Relaxed structures from a DFT study of these cases:
- 1-hexene adsorbed on amorphous Al2O3 with 7.2 OH per nm²
- the reaction O-H* + BuCHCH2 → O-(BuCHCH2·H)* (BuCHCH2 = 1-hexene) on amorphous Al2O3 with 7.2 OH per nm²

They can include metastable forms and reference structures, such as a clean host or a free molecule. Learned potentials proposed many of the starting structures, and made any amorphous part.

A slab (Al36C6H26O61), relaxed in r2SCAN+rVV10 with the first 52 atoms held:
129
Lattice="10.3634 0 0 -0.0736 10.699 0 0 0 32.5" pbc="T T F"
H 0.559 4.656 6
H 9.607 0.713 6.198
H 5.632 10.403 6.731
O 0.467 5.129 6.828
O 9.748 10.666 6.761
H 9.216 6.821 7.071
O 5.081 10.394 7.52
H 5.85 3.325 7.611
H 1.074 0.032 7.696
O 8.667 6.339 7.703
O 9.895 2.857 7.856
O 7.309 9.059 7.923
O 7.394 1.112 8.008
O 5.21 2.731 8.013
O 2.407 3.369 8.13
Al 9.449 4.684 8.081
Al 1.776 5.05 8.104
O 2.843 6.349 8.106
Al 8.641 10.293 8.097
O 1.708 0.529 8.281
Al 1.059 2.227 8.485
Al 5.694 1.061 8.626
O 7.882 4.029 8.639
O 9.609 8.793 8.656
Al 8.473 2.212 8.85
Al 5.698 9.097 8.78
Al 8.071 7.672 8.858
O 3.776 9.044 9.201
Al 3.864 3.176 9.336
O 0.419 4.942 9.326
O 9.387 0.712 9.424
Al 3.141 7.388 9.432
O 4.031 1.361 9.509
O 6.329 7.542 9.528
Al 2.936 10.63 9.5
O 5.972 10.427 9.972
Al 6.879 4.149 10.114
O 0.801 2.328 10.245
O 5.134 4.168 10.174
Al 10.305 8.272 10.16
O 1.593 7.613 10.329
O 9.011 7.104 10.36
O 7.605 2.534 10.503
O 2.728 4.054 10.619
Al 0.226 0.58 10.739
O 4.096 6.629 10.674
Al 0.954 4.024 10.782
O 1.936 10.629 10.955
O 7.274 5.504 11.122
Al 5.875 6.843 11.183
O 9.971 9.604 11.252
Al 4.009 4.947 11.604
Al 5.887 10.122 11.642
Al 8.892 5.933 11.701
O 10.053 4.548 11.951
Al 8.015 1.817 12.088
Al 1.988 7.268 12.084
O 9.742 1.325 12.213
O 6.371 8.449 12.194
O 4.387 10.532 12.5
O 6.887 0.555 12.576
O 2.474 5.648 12.565
O 5.236 5.969 12.62
O 0.267 7.421 12.666
Al 2.55 10.397 12.69
O 4.515 3.567 12.761
Al 10.093 9.123 12.898
O 2.731 8.535 13.064
O 7.635 3.128 13.177
O 2.307 1.426 13.324
O 8.611 5.924 13.513
O 0.875 10.225 13.537
Al 0.392 1.204 13.717
Al 3.491 2.59 13.822
Al 6.012 3.337 13.774
Al 9.667 4.354 13.809
Al 7.063 8.506 13.876
Al 5.344 0.233 14.042
O 8.814 8.615 13.963
O 0.308 2.918 14.322
Al 2.267 5.351 14.308
Al 5.128 6.142 14.323
O 5.071 1.913 14.488
O 0.547 5.507 14.534
Al 9.959 7.036 14.462
H 1.233 3.246 14.656
O 2.648 3.744 14.807
O 6.489 7.143 14.808
O 6.618 9.991 14.787
O 9.398 0.928 14.935
O 6.041 4.713 14.919
O 3.49 6.569 14.867
Al 2.847 8.335 14.935
O 3.878 9.996 14.908
Al 7.641 5.626 15.096
O 0.984 8.039 15.183
O 8.65 4.132 15.346
Al 8.039 10.655 15.665
Al 9.142 2.507 15.891
O 8.855 6.735 15.945
H 3.887 10.066 15.879
H 0.832 8.356 16.082
H 8.574 7.583 16.349
O 7.61 1.546 16.392
O 3.034 8.595 16.692
H 4.665 2.653 16.77
O 8.491 9.401 16.782
H 3.909 5.049 16.968
H 6.933 1.748 17.054
H 1.373 5.494 17.192
O 10.155 2.502 17.276
H 3.048 7.83 17.266
H 0.289 3.284 17.508
H 8.916 9.654 17.602
C 4.979 2.68 17.812
H 6.089 4.481 17.947
H 4.96 0.572 17.998
C 4.004 4.977 18.056
H 2.461 3.499 18.274
C 1.524 5.443 18.275
C 5.178 4.047 18.381
H 4.236 5.985 18.422
C 5.145 1.533 18.469
C 2.674 4.51 18.637
H 1.712 6.46 18.632
H 0.58 5.12 18.72
H 5.446 1.515 19.511
H 5.339 3.986 19.462
H 2.76 4.43 19.726

A slab (Al36C6H26O61), relaxed in r2SCAN+rVV10 with the first 52 atoms held:
129
Lattice="10.3634 0 0 -0.0736 10.699 0 0 0 32.5" pbc="T T F"
H 0.559 4.656 6
H 9.607 0.713 6.198
H 5.632 10.403 6.731
O 0.467 5.129 6.828
O 9.748 10.666 6.761
H 9.216 6.821 7.071
O 5.081 10.394 7.52
H 5.85 3.325 7.611
H 1.074 0.032 7.696
O 8.667 6.339 7.703
O 9.895 2.857 7.856
O 7.309 9.059 7.923
O 7.394 1.112 8.008
O 5.21 2.731 8.013
O 2.407 3.369 8.13
Al 9.449 4.684 8.081
Al 1.776 5.05 8.104
O 2.843 6.349 8.106
Al 8.641 10.293 8.097
O 1.708 0.529 8.281
Al 1.059 2.227 8.485
Al 5.694 1.061 8.626
O 7.882 4.029 8.639
O 9.609 8.793 8.656
Al 8.473 2.212 8.85
Al 5.698 9.097 8.78
Al 8.071 7.672 8.858
O 3.776 9.044 9.201
Al 3.864 3.176 9.336
O 0.419 4.942 9.326
O 9.387 0.712 9.424
Al 3.141 7.388 9.432
O 4.031 1.361 9.509
O 6.329 7.542 9.528
Al 2.936 10.63 9.5
O 5.972 10.427 9.972
Al 6.879 4.149 10.114
O 0.801 2.328 10.245
O 5.134 4.168 10.174
Al 10.305 8.272 10.16
O 1.593 7.613 10.329
O 9.011 7.104 10.36
O 7.605 2.534 10.503
O 2.728 4.054 10.619
Al 0.226 0.58 10.739
O 4.096 6.629 10.674
Al 0.954 4.024 10.782
O 1.936 10.629 10.955
O 7.274 5.504 11.122
Al 5.875 6.843 11.183
O 9.971 9.604 11.252
Al 4.009 4.947 11.604
Al 5.884 10.126 11.646
Al 8.892 5.934 11.701
O 10.049 4.541 11.95
Al 8.016 1.817 12.088
Al 1.984 7.271 12.081
O 9.744 1.328 12.211
O 6.366 8.451 12.197
O 4.385 10.531 12.513
O 6.89 0.556 12.576
O 2.467 5.649 12.551
O 5.234 5.969 12.62
O 0.259 7.416 12.658
Al 2.546 10.391 12.69
O 4.52 3.563 12.763
Al 10.087 9.119 12.898
O 2.725 8.534 13.068
O 7.641 3.129 13.181
O 2.306 1.419 13.326
O 8.603 5.918 13.513
O 0.869 10.221 13.536
Al 0.39 1.2 13.715
Al 3.495 2.581 13.817
Al 6.015 3.33 13.783
Al 9.651 4.344 13.805
Al 7.057 8.507 13.879
O 8.808 8.608 13.96
Al 5.334 0.225 14.061
O 0.297 2.91 14.34
Al 2.255 5.353 14.287
Al 5.125 6.139 14.324
O 5.069 1.91 14.499
O 0.537 5.5 14.524
Al 9.948 7.029 14.455
H 1.24 3.249 14.645
O 2.62 3.738 14.771
O 6.483 7.143 14.811
O 6.621 9.996 14.796
O 9.391 0.925 14.928
O 6.04 4.711 14.92
O 3.481 6.56 14.855
Al 2.838 8.324 14.944
O 3.885 9.968 14.93
Al 7.637 5.621 15.101
O 0.97 8.033 15.171
O 8.65 4.127 15.353
Al 8.045 10.655 15.672
Al 9.188 2.511 15.888
O 8.852 6.731 15.945
H 3.906 10.058 15.899
H 0.814 8.357 16.067
O 7.635 1.554 16.413
H 8.573 7.578 16.351
H 3.651 4.806 16.748
O 3 8.558 16.703
O 8.501 9.404 16.788
H 3.145 2.316 16.881
H 1.305 5.434 17.068
H 7.06 1.746 17.155
H 5.081 0.775 17.257
O 10.166 2.466 17.294
H 2.89 7.803 17.284
H 5.412 3.292 17.444
H 0.404 3.17 17.539
H 8.981 9.653 17.579
C 3.909 4.763 17.807
H 3.61 0.039 17.905
C 3.595 2.225 17.876
C 4.296 0.882 18.016
H 4.662 5.543 17.988
C 4.54 3.398 18.103
C 1.498 5.38 18.136
H 2.761 2.28 18.583
C 2.696 5.062 18.624
H 0.659 5.596 18.787
H 4.776 0.784 18.995
H 4.915 3.374 19.134
H 2.823 5.011 19.705

A slab (Al36C6H26O61), relaxed in r2SCAN+rVV10 with the first 52 atoms held:
129
Lattice="10.3634 0 0 -0.0736 10.699 0 0 0 32.5" pbc="T T F"
H 0.559 4.656 6
H 9.607 0.713 6.198
H 5.632 10.403 6.731
O 0.467 5.129 6.828
O 9.748 10.666 6.761
H 9.216 6.821 7.071
O 5.081 10.394 7.52
H 5.85 3.325 7.611
H 1.074 0.032 7.696
O 8.667 6.339 7.703
O 9.895 2.857 7.856
O 7.309 9.059 7.923
O 7.394 1.112 8.008
O 5.21 2.731 8.013
O 2.407 3.369 8.13
Al 9.449 4.684 8.081
Al 1.776 5.05 8.104
O 2.843 6.349 8.106
Al 8.641 10.293 8.097
O 1.708 0.529 8.281
Al 1.059 2.227 8.485
Al 5.694 1.061 8.626
O 7.882 4.029 8.639
O 9.609 8.793 8.656
Al 8.473 2.212 8.85
Al 5.698 9.097 8.78
Al 8.071 7.672 8.858
O 3.776 9.044 9.201
Al 3.864 3.176 9.336
O 0.419 4.942 9.326
O 9.387 0.712 9.424
Al 3.141 7.388 9.432
O 4.031 1.361 9.509
O 6.329 7.542 9.528
Al 2.936 10.63 9.5
O 5.972 10.427 9.972
Al 6.879 4.149 10.114
O 0.801 2.328 10.245
O 5.134 4.168 10.174
Al 10.305 8.272 10.16
O 1.593 7.613 10.329
O 9.011 7.104 10.36
O 7.605 2.534 10.503
O 2.728 4.054 10.619
Al 0.226 0.58 10.739
O 4.096 6.629 10.674
Al 0.954 4.024 10.782
O 1.936 10.629 10.955
O 7.274 5.504 11.122
Al 5.875 6.843 11.183
O 9.971 9.604 11.252
Al 4.009 4.947 11.604
Al 5.884 10.118 11.64
Al 8.891 5.933 11.699
O 10.055 4.55 11.951
Al 8.012 1.815 12.088
Al 1.992 7.267 12.083
O 9.741 1.322 12.219
O 6.374 8.449 12.193
O 4.388 10.537 12.497
O 6.887 0.548 12.577
O 2.477 5.648 12.57
O 5.236 5.972 12.619
O 0.275 7.426 12.667
Al 2.553 10.398 12.687
O 4.512 3.57 12.768
Al 10.099 9.126 12.896
O 2.736 8.535 13.061
O 7.624 3.117 13.179
O 2.311 1.424 13.329
O 8.617 5.935 13.507
O 0.879 10.227 13.537
Al 0.4 1.209 13.723
Al 3.494 2.588 13.833
Al 6.009 3.335 13.784
Al 9.683 4.368 13.809
Al 7.07 8.511 13.873
Al 5.362 0.236 14.036
O 8.821 8.619 13.961
O 0.312 2.925 14.322
Al 2.273 5.35 14.314
Al 5.131 6.142 14.322
O 5.071 1.91 14.491
O 0.553 5.516 14.538
Al 9.964 7.044 14.46
H 1.242 3.251 14.658
O 2.641 3.741 14.81
O 6.491 7.149 14.802
O 6.635 9.996 14.789
O 6.046 4.719 14.916
O 3.496 6.565 14.875
Al 2.86 8.329 14.928
O 3.92 9.959 14.9
O 9.425 0.936 14.969
Al 7.641 5.637 15.086
O 0.995 8.045 15.181
O 8.648 4.146 15.325
Al 8.048 10.66 15.673
Al 9.114 2.526 15.886
O 8.857 6.745 15.94
H 3.96 10.008 15.872
H 0.858 8.332 16.092
H 8.569 7.591 16.343
O 7.586 1.56 16.363
O 3.041 8.587 16.692
H 2.749 0.558 16.842
O 8.468 9.415 16.808
H 4.298 2.475 16.96
H 7.021 1.672 17.142
O 10.048 2.641 17.325
H 3.105 7.827 17.269
H 1.94 2.002 17.407
H 9.081 9.635 17.513
H 5.171 0.065 17.588
H -0.018 3.514 17.582
C 2.688 1.257 17.686
C 4.044 1.938 17.882
H 0.944 9.755 17.851
C 5.142 0.973 18.195
H 0.122 0.508 18.374
H 3.982 2.689 18.677
C 0.811 10.478 18.662
C 2.208 0.491 18.912
C 6.069 1.119 19.141
H 2.893 10.457 19.207
H 6.837 0.372 19.303
H 0.471 9.935 19.548
H 2.102 1.187 19.752
H 6.075 1.987 19.793

A slab (Al36C6H26O61), relaxed in r2SCAN+rVV10 with the first 52 atoms held:
129
Lattice="10.3634 0 0 -0.0736 10.699 0 0 0 32.5" pbc="T T F"
H 0.559 4.656 6
H 9.607 0.713 6.198
H 5.632 10.403 6.731
O 0.467 5.129 6.828
O 9.748 10.666 6.761
H 9.216 6.821 7.071
O 5.081 10.394 7.52
H 5.85 3.325 7.611
H 1.074 0.032 7.696
O 8.667 6.339 7.703
O 9.895 2.857 7.856
O 7.309 9.059 7.923
O 7.394 1.112 8.008
O 5.21 2.731 8.013
O 2.407 3.369 8.13
Al 9.449 4.684 8.081
Al 1.776 5.05 8.104
O 2.843 6.349 8.106
Al 8.641 10.293 8.097
O 1.708 0.529 8.281
Al 1.059 2.227 8.485
Al 5.694 1.061 8.626
O 7.882 4.029 8.639
O 9.609 8.793 8.656
Al 8.473 2.212 8.85
Al 5.698 9.097 8.78
Al 8.071 7.672 8.858
O 3.776 9.044 9.201
Al 3.864 3.176 9.336
O 0.419 4.942 9.326
O 9.387 0.712 9.424
Al 3.141 7.388 9.432
O 4.031 1.361 9.509
O 6.329 7.542 9.528
Al 2.936 10.63 9.5
O 5.972 10.427 9.972
Al 6.879 4.149 10.114
O 0.801 2.328 10.245
O 5.134 4.168 10.174
Al 10.305 8.272 10.16
O 1.593 7.613 10.329
O 9.011 7.104 10.36
O 7.605 2.534 10.503
O 2.728 4.054 10.619
Al 0.226 0.58 10.739
O 4.096 6.629 10.674
Al 0.954 4.024 10.782
O 1.936 10.629 10.955
O 7.274 5.504 11.122
Al 5.875 6.843 11.183
O 9.971 9.604 11.252
Al 4.009 4.947 11.604
Al 5.923 10.13 11.645
Al 8.886 5.939 11.695
O 10.041 4.553 11.944
Al 8.044 1.816 12.083
Al 1.975 7.258 12.082
O 9.765 1.321 12.22
O 6.376 8.438 12.182
O 4.408 10.519 12.48
O 6.944 0.544 12.567
O 2.456 5.633 12.564
O 5.229 5.971 12.623
O 4.527 3.568 12.748
O 0.251 7.435 12.685
Al 2.564 10.389 12.721
Al 10.072 9.143 12.904
O 2.744 8.501 13.063
O 2.288 1.462 13.244
O 7.654 3.135 13.176
O 8.591 5.938 13.508
O 0.888 10.209 13.548
Al 0.422 1.189 13.738
Al 3.477 2.599 13.772
Al 6.018 3.33 13.766
Al 9.615 4.351 13.788
Al 7.027 8.495 13.865
O 8.779 8.667 13.981
Al 5.235 0.224 14.063
O 0.254 2.915 14.304
Al 2.244 5.34 14.307
Al 5.103 6.129 14.327
O 5.046 1.917 14.486
O 0.523 5.492 14.527
Al 9.952 7.029 14.462
H 1.164 3.253 14.62
O 2.631 3.724 14.8
O 6.464 7.136 14.811
O 6.495 9.966 14.772
O 3.576 10.167 14.792
O 9.368 0.893 14.901
O 6.03 4.703 14.914
O 3.463 6.546 14.871
Al 2.813 8.339 14.929
Al 7.622 5.63 15.095
O 0.962 8.037 15.209
O 8.625 4.133 15.351
H 3.201 10.633 15.564
Al 7.985 10.627 15.576
Al 9.146 2.489 15.841
O 8.837 6.746 15.935
H 2.202 2.26 16.1
H 0.768 8.394 16.084
O 1.839 1.364 16.212
O 7.56 1.536 16.314
H 8.553 7.609 16.306
H 6.748 1.813 16.741
O 3.138 8.565 16.651
O 8.473 9.407 16.73
H 4.381 1.191 17.218
H 3.079 7.776 17.191
C 1.057 1.401 17.445
C 0.005 2.505 17.386
H 0.526 3.475 17.413
H 0.579 0.414 17.472
H 8.123 9.464 17.621
H 5.158 9.63 17.774
H 6.489 0.113 18.212
H 2.698 10.258 18.238
C 4.451 0.887 18.271
H 9.796 2.471 18.322
C 5.401 10.468 18.432
C 1.985 1.537 18.648
H 2.437 2.539 18.619
C 3.072 0.464 18.775
H 4.774 1.779 18.824
H 1.343 1.528 19.534
H 5.403 10.1 19.462
H 3.182 0.181 19.827

A slab (Al36C6H26O61), relaxed in r2SCAN+rVV10 with the first 52 atoms held:
129
Lattice="10.3634 0 0 -0.0736 10.699 0 0 0 32.5" pbc="T T F"
H 0.559 4.656 6
H 9.607 0.713 6.198
H 5.632 10.403 6.731
O 0.467 5.129 6.828
O 9.748 10.666 6.761
H 9.216 6.821 7.071
O 5.081 10.394 7.52
H 5.85 3.325 7.611
H 1.074 0.032 7.696
O 8.667 6.339 7.703
O 9.895 2.857 7.856
O 7.309 9.059 7.923
O 7.394 1.112 8.008
O 5.21 2.731 8.013
O 2.407 3.369 8.13
Al 9.449 4.684 8.081
Al 1.776 5.05 8.104
O 2.843 6.349 8.106
Al 8.641 10.293 8.097
O 1.708 0.529 8.281
Al 1.059 2.227 8.485
Al 5.694 1.061 8.626
O 7.882 4.029 8.639
O 9.609 8.793 8.656
Al 8.473 2.212 8.85
Al 5.698 9.097 8.78
Al 8.071 7.672 8.858
O 3.776 9.044 9.201
Al 3.864 3.176 9.336
O 0.419 4.942 9.326
O 9.387 0.712 9.424
Al 3.141 7.388 9.432
O 4.031 1.361 9.509
O 6.329 7.542 9.528
Al 2.936 10.63 9.5
O 5.972 10.427 9.972
Al 6.879 4.149 10.114
O 0.801 2.328 10.245
O 5.134 4.168 10.174
Al 10.305 8.272 10.16
O 1.593 7.613 10.329
O 9.011 7.104 10.36
O 7.605 2.534 10.503
O 2.728 4.054 10.619
Al 0.226 0.58 10.739
O 4.096 6.629 10.674
Al 0.954 4.024 10.782
O 1.936 10.629 10.955
O 7.274 5.504 11.122
Al 5.875 6.843 11.183
O 9.971 9.604 11.252
Al 4.009 4.947 11.604
Al 5.885 10.126 11.646
Al 8.892 5.934 11.701
O 10.048 4.541 11.95
Al 8.016 1.818 12.088
Al 1.983 7.272 12.081
O 9.744 1.328 12.21
O 6.369 8.451 12.195
O 4.386 10.531 12.513
O 6.891 0.555 12.576
O 2.466 5.649 12.55
O 5.234 5.968 12.62
O 0.259 7.418 12.66
Al 2.546 10.391 12.692
O 4.52 3.563 12.763
Al 10.086 9.12 12.898
O 2.726 8.533 13.069
O 7.64 3.129 13.181
O 2.305 1.419 13.325
O 8.603 5.92 13.513
O 0.869 10.221 13.536
Al 0.389 1.2 13.715
Al 3.494 2.582 13.816
Al 6.015 3.33 13.782
Al 9.652 4.346 13.805
Al 7.056 8.506 13.878
O 8.807 8.612 13.962
Al 5.331 0.225 14.061
O 0.296 2.91 14.34
Al 2.255 5.352 14.286
Al 5.124 6.138 14.324
O 5.068 1.91 14.498
O 0.538 5.502 14.526
Al 9.949 7.03 14.457
H 1.238 3.248 14.646
O 2.618 3.738 14.77
O 6.484 7.141 14.81
O 6.617 9.994 14.795
O 9.389 0.924 14.926
O 6.04 4.71 14.92
O 3.48 6.558 14.855
Al 2.84 8.323 14.946
O 3.875 9.977 14.929
Al 7.637 5.622 15.101
O 0.97 8.035 15.175
O 8.649 4.128 15.352
Al 8.043 10.654 15.667
Al 9.184 2.51 15.885
O 8.852 6.732 15.945
H 3.891 10.074 15.897
H 0.805 8.373 16.063
O 7.63 1.554 16.406
H 8.572 7.579 16.351
O 3.012 8.552 16.703
H 3.624 4.772 16.751
O 8.498 9.405 16.787
H 3.155 2.283 16.87
H 7.044 1.752 17.138
H 1.289 5.458 17.058
H 5.086 0.75 17.291
O 10.159 2.464 17.292
H 2.885 7.798 17.282
H 0.398 3.168 17.537
H 5.402 3.279 17.48
H 8.946 9.659 17.595
C 3.879 4.738 17.811
H 3.608 0.013 17.92
C 3.582 2.198 17.876
C 4.288 0.86 18.037
H 4.627 5.522 17.989
C 4.515 3.379 18.121
C 1.472 5.383 18.127
H 2.731 2.251 18.564
C 2.661 5.039 18.621
H 0.63 5.601 18.775
H 4.753 0.772 19.024
H 4.869 3.359 19.159
H 2.777 4.972 19.703

A slab (Al36C6H26O61), relaxed in r2SCAN+rVV10 with the first 52 atoms held:
129
Lattice="10.3634 0 0 -0.0736 10.699 0 0 0 32.5" pbc="T T F"
H 0.559 4.656 6
H 9.607 0.713 6.198
H 5.632 10.403 6.731
O 0.467 5.129 6.828
O 9.748 10.666 6.761
H 9.216 6.821 7.071
O 5.081 10.394 7.52
H 5.85 3.325 7.611
H 1.074 0.032 7.696
O 8.667 6.339 7.703
O 9.895 2.857 7.856
O 7.309 9.059 7.923
O 7.394 1.112 8.008
O 5.21 2.731 8.013
O 2.407 3.369 8.13
Al 9.449 4.684 8.081
Al 1.776 5.05 8.104
O 2.843 6.349 8.106
Al 8.641 10.293 8.097
O 1.708 0.529 8.281
Al 1.059 2.227 8.485
Al 5.694 1.061 8.626
O 7.882 4.029 8.639
O 9.609 8.793 8.656
Al 8.473 2.212 8.85
Al 5.698 9.097 8.78
Al 8.071 7.672 8.858
O 3.776 9.044 9.201
Al 3.864 3.176 9.336
O 0.419 4.942 9.326
O 9.387 0.712 9.424
Al 3.141 7.388 9.432
O 4.031 1.361 9.509
O 6.329 7.542 9.528
Al 2.936 10.63 9.5
O 5.972 10.427 9.972
Al 6.879 4.149 10.114
O 0.801 2.328 10.245
O 5.134 4.168 10.174
Al 10.305 8.272 10.16
O 1.593 7.613 10.329
O 9.011 7.104 10.36
O 7.605 2.534 10.503
O 2.728 4.054 10.619
Al 0.226 0.58 10.739
O 4.096 6.629 10.674
Al 0.954 4.024 10.782
O 1.936 10.629 10.955
O 7.274 5.504 11.122
Al 5.875 6.843 11.183
O 9.971 9.604 11.252
Al 4.009 4.947 11.604
Al 5.885 10.127 11.646
Al 8.892 5.934 11.702
O 10.049 4.542 11.951
Al 8.016 1.818 12.088
Al 1.983 7.271 12.081
O 9.744 1.328 12.21
O 6.367 8.451 12.197
O 4.385 10.53 12.513
O 6.89 0.557 12.576
O 2.466 5.649 12.55
O 5.234 5.968 12.62
O 0.259 7.417 12.659
Al 2.545 10.391 12.69
O 4.52 3.563 12.763
Al 10.087 9.119 12.898
O 2.725 8.533 13.068
O 7.642 3.129 13.181
O 2.305 1.419 13.326
O 8.603 5.919 13.514
O 0.869 10.221 13.536
Al 0.389 1.199 13.715
Al 3.494 2.581 13.817
Al 6.015 3.33 13.782
Al 9.65 4.344 13.805
Al 7.056 8.506 13.879
O 8.808 8.61 13.963
Al 5.332 0.225 14.061
O 0.296 2.909 14.34
Al 2.255 5.352 14.286
Al 5.125 6.139 14.324
O 5.069 1.91 14.499
O 0.537 5.5 14.525
Al 9.948 7.029 14.457
H 1.239 3.248 14.645
O 2.619 3.737 14.771
O 6.484 7.142 14.811
O 6.619 9.995 14.794
O 9.389 0.923 14.926
O 6.04 4.71 14.919
O 3.481 6.558 14.854
Al 2.84 8.323 14.945
O 3.88 9.972 14.93
Al 7.637 5.621 15.102
O 0.971 8.033 15.174
O 8.65 4.127 15.354
Al 8.044 10.653 15.669
Al 9.186 2.51 15.887
O 8.852 6.731 15.946
H 3.898 10.062 15.899
H 0.811 8.36 16.069
O 7.635 1.552 16.412
H 8.572 7.578 16.352
H 3.647 4.774 16.732
O 3.011 8.553 16.703
O 8.496 9.403 16.788
H 3.154 2.302 16.906
H 7.052 1.746 17.148
H 1.313 5.414 17.07
H 5.099 0.775 17.258
O 10.163 2.463 17.293
H 2.898 7.797 17.283
H 5.428 3.289 17.434
H 0.406 3.163 17.537
H 8.93 9.657 17.604
C 3.925 4.759 17.785
H 3.647 0.035 17.941
C 3.619 2.221 17.895
H 4.681 5.543 17.934
C 4.33 0.883 18.033
C 4.562 3.401 18.099
C 1.521 5.388 18.137
H 2.795 2.277 18.614
C 2.726 5.081 18.616
H 0.691 5.621 18.794
H 4.83 0.795 19.002
H 4.946 3.392 19.127
H 2.871 5.059 19.696

A slab (Al36C6H26O61), relaxed in r2SCAN+rVV10 with the first 52 atoms held:
129
Lattice="10.3634 0 0 -0.0736 10.699 0 0 0 32.5" pbc="T T F"
H 0.559 4.656 6
H 9.607 0.713 6.198
H 5.632 10.403 6.731
O 0.467 5.129 6.828
O 9.748 10.666 6.761
H 9.216 6.821 7.071
O 5.081 10.394 7.52
H 5.85 3.325 7.611
H 1.074 0.032 7.696
O 8.667 6.339 7.703
O 9.895 2.857 7.856
O 7.309 9.059 7.923
O 7.394 1.112 8.008
O 5.21 2.731 8.013
O 2.407 3.369 8.13
Al 9.449 4.684 8.081
Al 1.776 5.05 8.104
O 2.843 6.349 8.106
Al 8.641 10.293 8.097
O 1.708 0.529 8.281
Al 1.059 2.227 8.485
Al 5.694 1.061 8.626
O 7.882 4.029 8.639
O 9.609 8.793 8.656
Al 8.473 2.212 8.85
Al 5.698 9.097 8.78
Al 8.071 7.672 8.858
O 3.776 9.044 9.201
Al 3.864 3.176 9.336
O 0.419 4.942 9.326
O 9.387 0.712 9.424
Al 3.141 7.388 9.432
O 4.031 1.361 9.509
O 6.329 7.542 9.528
Al 2.936 10.63 9.5
O 5.972 10.427 9.972
Al 6.879 4.149 10.114
O 0.801 2.328 10.245
O 5.134 4.168 10.174
Al 10.305 8.272 10.16
O 1.593 7.613 10.329
O 9.011 7.104 10.36
O 7.605 2.534 10.503
O 2.728 4.054 10.619
Al 0.226 0.58 10.739
O 4.096 6.629 10.674
Al 0.954 4.024 10.782
O 1.936 10.629 10.955
O 7.274 5.504 11.122
Al 5.875 6.843 11.183
O 9.971 9.604 11.252
Al 4.009 4.947 11.604
Al 5.885 10.118 11.64
Al 8.894 5.932 11.7
O 10.057 4.548 11.952
Al 8.014 1.814 12.087
Al 1.988 7.268 12.085
O 9.741 1.326 12.211
O 6.373 8.448 12.194
O 4.387 10.53 12.497
O 6.886 0.549 12.578
O 2.479 5.65 12.572
O 5.233 5.973 12.621
O 0.266 7.42 12.664
Al 2.55 10.4 12.692
O 4.513 3.565 12.754
Al 10.097 9.123 12.899
O 2.726 8.539 13.069
O 7.632 3.128 13.167
O 2.315 1.426 13.327
O 8.618 5.922 13.512
O 0.868 10.234 13.543
Al 0.389 1.215 13.717
Al 3.498 2.589 13.826
Al 6.012 3.343 13.757
Al 9.681 4.352 13.812
Al 7.064 8.509 13.874
Al 5.354 0.235 14.033
O 8.815 8.62 13.964
O 0.329 2.925 14.31
Al 2.275 5.354 14.317
Al 5.127 6.149 14.324
O 5.083 1.916 14.48
O 0.554 5.51 14.539
Al 9.962 7.034 14.463
H 1.252 3.249 14.644
O 2.663 3.748 14.812
O 6.491 7.147 14.807
O 6.622 9.993 14.793
O 9.378 0.957 14.933
O 6.05 4.718 14.897
O 3.491 6.576 14.881
Al 2.845 8.341 14.942
O 3.893 9.995 14.905
Al 7.642 5.626 15.084
O 0.976 8.05 15.181
O 8.647 4.12 15.337
Al 8.056 10.642 15.659
Al 9.101 2.501 15.925
O 8.856 6.724 15.94
H 3.905 10.068 15.876
H 0.771 8.461 16.03
H 8.586 7.575 16.346
O 7.597 1.5 16.461
O 3.033 8.628 16.693
O 8.586 9.376 16.734
H 5.59 1.604 16.808
H 4.831 3.898 16.914
O 10.097 2.5 17.32
H 2.965 7.892 17.3
C 6.507 1.713 17.397
H 7.225 3.738 17.38
H 0.328 3.225 17.509
H 2.456 3.985 17.612
H 8.866 9.624 17.616
C 6.534 3.133 17.972
C 5.165 3.816 17.953
H 6.378 10.341 18.051
H 5.281 4.843 18.321
H 3.916 2.109 18.386
C 6.556 0.645 18.472
C 2.752 3.889 18.662
C 4.069 3.128 18.758
H 7.503 0.71 19.014
H 6.943 3.113 18.987
H 2.85 4.897 19.074
H 5.745 0.797 19.185
H 1.952 3.38 19.202
H 4.375 3.033 19.807
